Relaxed structures: R-3c Cr2O3(01-12) on I-4 ZnGa2S4(100)

2 cells of Cr2O3(01-12) on 1 of ZnGa2S4(100), with [01-1-1] along [010]; the film is strained by +4.6% and −1.6% in the plane and −1.7% along its normal. The learned potential PET-MAD placed the film on the substrate, for up to three pairs of terminations. DFT then relaxed up to 6 Å on each side of the interface, with the rest of the substrate held and the rest of the film rigid, and the same atoms of each slab alone.

The interface (40 Cr, 14 Ga, 60 O, 28 S and 7 Zn atoms), relaxed in r2SCAN+rVV10:
149
Lattice="5.2788 0 0 0 10.3367 0 0 0 50.4" pbc="T T F"
S 1.373 1.212 6.61
S 3.924 3.956 6.723
Ga 2.604 2.518 7.851
Zn 0.304 0.399 8.334
Ga 4.95 4.748 8.446
S 3.95 6.545 9.363
S 1.383 8.983 9.406
S 3.9 1.396 9.47
S 1.371 3.785 9.455
Zn 2.616 5.214 10.789
Ga 0.016 7.769 10.763
Ga 2.666 10.332 10.754
S 1.312 1.339 12.027
S 4.01 3.832 12.066
S 3.907 8.981 12.1
S 1.33 6.544 12.162
Zn 0 0 13.405
Ga 2.639 2.584 13.405
Ga 0 5.168 13.405
S 1.26 3.813 14.742
S 3.942 6.524 14.665
S 1.38 8.981 14.708
S 3.976 1.356 14.785
Ga 2.639 0 16.044
Zn 2.639 5.168 16.044
Ga 0 7.753 16.044
S 1.302 1.356 17.304
S 4.019 3.813 17.347
S 1.337 6.524 17.424
S 3.899 8.981 17.381
Zn 0 0 18.684
Ga 2.639 2.584 18.684
Ga 0 5.168 18.684
S 3.932 6.5 19.942
S 1.272 3.827 20.032
S 1.392 9.022 19.994
S 3.973 1.358 20.073
Ga 5.27 7.769 21.268
Ga 2.612 0.042 21.375
Zn 2.692 5.148 21.365
S 3.915 8.962 22.634
S 1.371 1.479 22.661
S 1.33 6.576 22.684
S 3.94 3.737 22.771
Zn 5.081 0.317 23.735
Ga 0.288 4.864 23.7
Ga 2.639 2.491 24.476
S 3.59 0.688 25.326
S 1.664 4.357 25.332
O 1.793 2.125 27.223
O 4.416 3.099 27.211
O 1.82 7.327 27.223
O 4.47 8.232 27.22
Cr 3.591 1.411 27.624
Cr 0.921 3.797 27.604
Cr 3.568 6.61 27.677
Cr 0.942 8.953 27.693
O 5.117 0.273 28.239
O 2.46 4.946 28.234
O 5.106 5.449 28.197
O 2.47 10.109 28.236
Cr 3.987 3.912 28.939
Cr 1.343 6.465 28.937
Cr 3.99 9.089 28.941
Cr 1.359 1.315 28.952
O 3.168 2.13 29.395
O 0.522 3.104 29.389
O 3.159 7.299 29.403
O 0.52 8.256 29.415
O 1.37 0.507 30.776
O 4.013 4.716 30.764
O 1.367 5.675 30.767
O 4.013 9.881 30.762
Cr 3.181 1.32 31.172
Cr 0.552 3.912 31.17
Cr 3.18 6.48 31.178
Cr 0.553 9.085 31.184
O 4.704 2.364 31.873
O 2.064 2.867 31.863
O 4.703 7.53 31.877
O 2.065 8.035 31.867
Cr 3.583 3.897 32.541
Cr 3.583 9.065 32.541
Cr 0.923 1.279 32.588
Cr 0.923 6.447 32.588
O 2.815 0.596 32.965
O 0.18 4.72 32.974
O 2.815 5.765 32.965
O 0.18 9.889 32.974
O 3.682 3.196 34.345
O 3.682 8.365 34.345
O 1.046 2.151 34.353
O 1.046 7.32 34.353
Cr 2.936 1.47 34.731
Cr 2.936 6.639 34.731
Cr 0.275 4.019 34.778
Cr 0.275 9.187 34.778
O 4.356 0.368 35.422
O 4.356 5.536 35.422
O 1.745 4.963 35.461
O 1.745 10.131 35.461
Cr 0.546 1.313 36.105
Cr 0.546 6.481 36.105
Cr 3.164 3.863 36.153
Cr 3.164 9.031 36.153
O 2.421 2.136 36.538
O 5.056 3.18 36.53
O 2.421 7.304 36.538
O 5.056 8.349 36.53
O 0.644 0.612 37.909
O 3.287 4.736 37.917
O 0.644 5.781 37.909
O 3.287 9.904 37.917
Cr 2.517 1.435 38.342
Cr 5.177 4.054 38.295
Cr 2.517 6.603 38.342
Cr 5.177 9.223 38.295
O 3.986 2.379 39.025
O 1.319 2.952 38.986
O 3.986 7.547 39.025
O 1.319 8.12 38.986
Cr 2.775 3.984 39.727
Cr 2.775 9.152 39.727
Cr 0.133 1.404 39.755
Cr 0.133 6.572 39.755
O 2.038 0.596 40.134
O 4.691 4.784 40.133
O 2.038 5.765 40.134
O 4.691 9.952 40.133
O 2.928 3.172 41.445
O 2.928 8.34 41.445
O 0.3 2.227 41.46
O 0.3 7.395 41.46
Cr 2.195 1.338 41.909
Cr 4.833 4.055 41.907
Cr 2.195 6.506 41.909
Cr 4.833 9.223 41.907
O 3.718 0.447 42.692
O 1.075 4.949 42.699
O 3.718 5.616 42.692
O 1.075 10.117 42.699
Cr 5.072 1.646 43.238
Cr 2.429 3.748 43.231
Cr 5.072 6.814 43.238
Cr 2.429 8.916 43.231
O 1.576 2.134 43.675
O 4.21 3.259 43.668
O 1.576 7.302 43.675
O 4.21 8.427 43.668

The strained slab of R-3c Cr2O3(01-12) alone (40 Cr and 60 O atoms), relaxed in r2SCAN+rVV10:
100
Lattice="5.2788 0 0 0 10.3367 0 0 0 30.24" pbc="T T F"
O 1.806 2.167 6.917
O 4.448 3.086 6.915
O 1.806 7.335 6.917
O 4.448 8.254 6.915
Cr 3.56 1.464 7.351
Cr 0.921 3.789 7.357
Cr 3.56 6.632 7.351
Cr 0.921 8.958 7.357
O 5.096 0.294 7.886
O 2.457 4.96 7.887
O 5.097 5.462 7.886
O 2.457 10.129 7.887
Cr 1.335 1.311 8.62
Cr 3.975 3.943 8.616
Cr 1.335 6.48 8.62
Cr 3.975 9.111 8.616
O 3.146 2.15 9.082
O 0.506 3.105 9.091
O 3.147 7.319 9.082
O 0.506 8.273 9.091
O 3.996 4.732 10.445
O 3.996 9.9 10.445
O 1.353 0.517 10.452
O 1.353 5.686 10.452
Cr 3.163 1.328 10.856
Cr 0.535 3.929 10.861
Cr 3.163 6.497 10.856
Cr 0.535 9.098 10.861
O 2.047 2.88 11.546
O 2.047 8.049 11.546
O 4.685 2.376 11.556
O 4.685 7.544 11.556
Cr 3.565 3.911 12.221
Cr 3.565 9.079 12.221
Cr 0.904 1.293 12.268
Cr 0.904 6.461 12.268
O 2.797 0.61 12.645
O 2.797 5.778 12.645
O 0.161 4.734 12.654
O 0.161 9.902 12.654
O 1.027 2.165 14.033
O 3.663 3.21 14.025
O 1.027 7.333 14.033
O 3.663 8.378 14.025
Cr 2.918 1.484 14.411
Cr 2.918 6.652 14.411
Cr 0.257 4.032 14.458
Cr 0.257 9.201 14.458
O 4.338 0.382 15.102
O 1.726 4.977 15.14
O 4.338 5.55 15.102
O 1.726 10.145 15.14
Cr 0.527 1.326 15.785
Cr 3.146 3.877 15.832
Cr 0.527 6.495 15.785
Cr 3.146 9.045 15.832
O 2.403 2.15 16.218
O 5.038 3.194 16.21
O 2.403 7.318 16.218
O 5.038 8.363 16.21
O 0.626 0.626 17.589
O 3.269 4.749 17.597
O 0.626 5.794 17.589
O 3.269 9.918 17.597
Cr 2.498 1.448 18.022
Cr 5.159 4.068 17.975
Cr 2.498 6.617 18.022
Cr 5.159 9.236 17.975
O 3.968 2.393 18.705
O 1.3 2.966 18.666
O 3.968 7.561 18.705
O 1.3 8.134 18.666
Cr 0.115 1.417 19.435
Cr 2.757 3.997 19.407
Cr 0.115 6.586 19.435
Cr 2.757 9.166 19.407
O 2.019 0.61 19.814
O 4.673 4.798 19.813
O 2.019 5.778 19.814
O 4.673 9.966 19.813
O 0.282 2.241 21.14
O 2.91 3.185 21.125
O 0.282 7.409 21.14
O 2.91 8.354 21.125
Cr 2.177 1.351 21.589
Cr 4.814 4.069 21.587
Cr 2.177 6.52 21.589
Cr 4.814 9.237 21.587
O 3.7 0.461 22.372
O 1.056 4.962 22.379
O 3.7 5.63 22.372
O 1.056 10.131 22.379
Cr 5.054 1.659 22.918
Cr 2.41 3.761 22.911
Cr 5.054 6.828 22.918
Cr 2.41 8.93 22.911
O 4.192 3.273 23.348
O 4.192 8.441 23.348
O 1.558 2.148 23.355
O 1.558 7.316 23.355
